Relaxed structures from a DFT study of the aqueous cleavage of the Si-O bond of Si(OH)2-O in the ring Si(OH)2O(SiH2O)4 (a cluster model of SiO2) by acid hydrolysis with H3O⁺; 3 further explicit waters

They can include metastable forms and fragments. Learned potentials proposed many of the starting structures.

The reactants' complex (19 H, 11 O and 5 Si atoms, charge +1, singlet), relaxed in B3LYP-D4 in a continuum of water:
35
pbc="F F F"
O 1.768 0.662 0.557
Si 1.62 -0.916 0.221
O 1.896 -1.883 1.518
O 2.677 -1.244 -0.967
Si 3.108 -0.829 -2.497
O 2.001 0.212 -3.107
Si 1.325 1.701 -3.165
O 0.084 1.768 -2.105
Si -1.434 1.804 -1.519
O -1.86 0.27 -1.07
Si -1.201 -1.242 -1.181
O 0.116 -1.326 -0.222
O -0.012 1.8 2.265
O -3.584 0.094 1.208
O -0.484 -2.385 2.853
O -1.674 -0.132 2.902
H 1.14 1.092 1.187
H 2.705 -1.768 2.04
H 4.434 -0.181 -2.453
H 3.106 -2.045 -3.33
H 2.326 2.713 -2.771
H 0.813 1.917 -4.532
H -2.374 2.266 -2.559
H -1.472 2.653 -0.314
H -2.21 -2.188 -0.678
H -0.811 -1.506 -2.579
H 0.4 2.207 3.045
H -4.172 -0.675 1.142
H -0.493 2.521 1.822
H -2.441 -0.102 2.219
H -3.164 0.181 0.329
H -0.338 -2.715 3.754
H 0.413 -2.283 2.459
H -1.188 -1.044 2.864
H -1.023 0.602 2.667

The products' complex (19 H, 11 O and 5 Si atoms, charge +1, singlet), relaxed in B3LYP-D4 in a continuum of water:
35
pbc="F F F"
O -0.832 0.226 -4.046
Si -0.939 -0.142 -2.46
O -1.374 1.151 -1.541
O 0.558 -0.596 -2.025
Si 1.552 -1.79 -1.508
O 1.153 -2.23 0.017
Si 0.794 -1.962 1.584
O 1.433 -0.511 2.06
Si 2.863 0.295 1.837
O 2.758 1.162 0.455
Si 2.105 2.435 -0.349
O 0.464 2.457 -0.162
O -3.124 -1.753 0.268
O -2.054 -1.306 -2.258
O -0.646 1.472 2.154
O -2.651 0.762 0.682
H -1.619 0.543 -4.514
H -0.645 1.706 -1.143
H 2.927 -1.26 -1.522
H 1.397 -2.979 -2.368
H -0.664 -1.858 1.766
H 1.388 -3.046 2.388
H 3.956 -0.682 1.685
H 3.04 1.194 2.991
H 2.355 2.277 -1.791
H 2.699 3.676 0.194
H -4.061 -2.012 0.27
H -2.416 -1.508 -1.364
H -2.67 -2.407 0.826
H -2.239 0.955 -0.229
H -1.913 0.966 1.354
H -0.005 0.765 2.374
H -0.812 1.961 2.976
H 0.073 2.271 0.728
H -2.852 -0.233 0.672

An intermediate (19 H, 11 O and 5 Si atoms, charge +1, singlet), relaxed in B3LYP-D4 in a continuum of water:
35
pbc="F F F"
O -1.233 1.126 1.158
Si -0.621 1.557 -0.356
O -0.702 3.127 -0.855
O 0.983 1.635 0.19
Si 2.334 2.52 0.025
O 3.607 1.6 0.511
Si 4.292 0.117 0.544
O 3.187 -1.025 0.94
Si 1.694 -1.604 1.237
O 0.815 -1.649 -0.164
Si 0.714 -0.837 -1.605
O -0.4 0.35 -1.466
O -2.778 -0.796 1.671
O -1.853 -2.591 0.138
O -2.538 1.395 -0.929
O -3.35 -0.993 -1.632
H -0.547 1.123 1.845
H -1.518 3.411 -1.291
H 2.547 2.907 -1.388
H 2.305 3.71 0.901
H 5.345 0.124 1.578
H 4.832 -0.213 -0.79
H 1.814 -2.994 1.713
H 0.994 -0.746 2.211
H 2.045 -0.295 -1.942
H 0.23 -1.789 -2.618
H -2.69 -1.014 2.617
H -2.166 0.024 1.468
H -2.412 -1.59 1.116
H -2.013 -3.528 0.333
H -0.881 -2.475 0.077
H -2.844 0.468 -1.196
H -3.213 1.758 -0.332
H -2.823 -1.66 -1.142
H -3.157 -1.153 -2.569

An intermediate (19 H, 11 O and 5 Si atoms, charge +1, singlet), relaxed in B3LYP-D4 in a continuum of water:
35
pbc="F F F"
O 1.232 0.291 -1.096
Si 1.575 -0.443 0.326
O 3.113 -0.496 0.906
O 0.349 -1.073 1.203
Si -1.04 -0.895 2.039
O -2.307 -0.745 1.014
Si -2.965 -0.676 -0.477
O -2.137 0.412 -1.404
Si -1.749 2.014 -1.427
O -0.814 2.386 -0.133
Si 0.704 2.666 0.395
O 1.325 1.281 1.128
O -0.249 -1.003 -3.014
O 1.877 -2.121 -0.393
O 1.74 1.301 3.619
O -0.019 -3.292 -1.581
H 0.865 -0.226 -1.849
H 3.464 0.313 1.305
H -0.988 0.319 2.877
H -1.237 -2.113 2.848
H -2.848 -1.98 -1.154
H -4.364 -0.231 -0.335
H -1.009 2.262 -2.677
H -2.988 2.807 -1.322
H 0.645 3.65 1.49
H 1.585 3.081 -0.704
H -1.053 -0.516 -2.751
H 2.659 -2.224 -0.96
H -0.181 -0.915 -3.978
H -0.249 -2.557 -2.201
H 1.088 -2.636 -0.834
H 2.369 1.986 3.898
H 0.925 1.48 4.118
H 1.489 1.323 2.155
H -0.807 -3.432 -1.032
